Relaxed surfaces of Hg3Zr6Os4 (I4/mmm)

Miller indices refer to the conventional cell with roughly a = 3.2 Å, c = 48.3 Å. A slab's termination, or an adsorbate's site, needn't be the most stable one. Unless it was free, the lattice is the bulk crystal's, which may come from another functional.

A (001) slab (3 Hg, 4 Os and 6 Zr atoms), relaxed in RPBE:
13
Lattice="3.2498 0 0 0 3.2498 0 0 0 37.2334" pbc="T T F"
Hg 0 0 7.581
Zr 1.625 1.625 9.756
Os 0 0 11.413
Zr 1.625 1.625 13.107
Os 0 0 14.789
Zr 1.625 1.625 16.445
Hg 0 0 18.617
Zr 1.625 1.625 20.788
Os 0 0 22.444
Zr 1.625 1.625 24.127
Os 0 0 25.82
Zr 1.625 1.625 27.477
Hg 0 0 29.652

A (001) slab with H added as an adsorbate (1 H, 12 Hg, 16 Os and 24 Zr atoms), relaxed in RPBE with the first 28 atoms held:
53
Lattice="6.4997 0 0 0 6.4997 0 0 0 37.2334" pbc="T T F"
Hg 0 0 6.331
Hg 3.25 0 6.331
Hg 0 3.25 6.331
Hg 3.25 3.25 6.331
Zr 1.625 1.625 8.506
Zr 4.875 1.625 8.506
Zr 1.625 4.875 8.506
Zr 4.875 4.875 8.506
Os 0 0 10.163
Os 3.25 0 10.163
Os 0 3.25 10.163
Os 3.25 3.25 10.163
Zr 1.625 1.625 11.857
Zr 4.875 1.625 11.857
Zr 1.625 4.875 11.857
Zr 4.875 4.875 11.857
Os 0 0 13.539
Os 3.25 0 13.539
Os 0 3.25 13.539
Os 3.25 3.25 13.539
Zr 1.625 1.625 15.195
Zr 4.875 1.625 15.195
Zr 1.625 4.875 15.195
Zr 4.875 4.875 15.195
Hg 0 0 17.367
Hg 3.25 0 17.367
Hg 0 3.25 17.367
Hg 3.25 3.25 17.367
Zr 1.625 1.625 19.548
Zr 4.875 1.625 19.548
Zr 1.625 4.875 19.55
Zr 4.875 4.875 19.55
Os 0 0 21.204
Os 3.25 0 21.203
Os 0 3.25 21.204
Os 3.25 3.25 21.203
Zr 1.629 1.625 22.891
Zr 4.871 1.625 22.891
Zr 1.627 4.875 22.887
Zr 4.872 4.875 22.887
Os 0 3.256 24.578
Os 3.25 3.261 24.588
Os 0 6.493 24.578
Os 3.25 6.488 24.588
Zr 1.591 1.625 26.243
Zr 4.909 1.625 26.243
Zr 1.624 4.875 26.239
Zr 4.876 4.875 26.239
H 0 1.625 27.378
Hg 3.25 0.029 28.438
Hg 3.25 3.221 28.438
Hg 0 3.417 28.642
Hg 0 6.333 28.642

A (001) slab with H added as an adsorbate (1 H, 12 Hg, 16 Os and 24 Zr atoms), relaxed in RPBE with the first 28 atoms held:
53
Lattice="6.4997 0 0 0 6.4997 0 0 0 37.2334" pbc="T T F"
Hg 0 0 6.331
Hg 3.25 0 6.331
Hg 0 3.25 6.331
Hg 3.25 3.25 6.331
Zr 1.625 1.625 8.506
Zr 4.875 1.625 8.506
Zr 1.625 4.875 8.506
Zr 4.875 4.875 8.506
Os 0 0 10.163
Os 3.25 0 10.163
Os 0 3.25 10.163
Os 3.25 3.25 10.163
Zr 1.625 1.625 11.857
Zr 4.875 1.625 11.857
Zr 1.625 4.875 11.857
Zr 4.875 4.875 11.857
Os 0 0 13.539
Os 3.25 0 13.539
Os 0 3.25 13.539
Os 3.25 3.25 13.539
Zr 1.625 1.625 15.195
Zr 4.875 1.625 15.195
Zr 1.625 4.875 15.195
Zr 4.875 4.875 15.195
Hg 0 0 17.367
Hg 3.25 0 17.367
Hg 0 3.25 17.367
Hg 3.25 3.25 17.367
Zr 1.623 1.624 19.548
Zr 4.876 1.624 19.548
Zr 1.624 4.876 19.548
Zr 4.876 4.876 19.548
Os 0 0 21.199
Os 3.25 0 21.201
Os 0 3.25 21.201
Os 3.25 3.25 21.197
Zr 1.629 1.629 22.884
Zr 4.869 1.629 22.885
Zr 1.63 4.869 22.885
Zr 4.87 4.87 22.885
Os 0 0 24.547
Os 3.249 -0.001 24.584
Os 0 3.249 24.584
Os 3.249 3.249 24.598
Zr 1.594 1.594 26.236
Zr 4.903 1.595 26.237
Zr 1.595 4.903 26.237
Zr 4.905 4.905 26.238
Hg 3.248 3.248 28.401
Hg 6.499 3.249 28.428
Hg 3.249 6.499 28.428
Hg 6.495 6.496 28.771
H 0.012 0.008 30.493
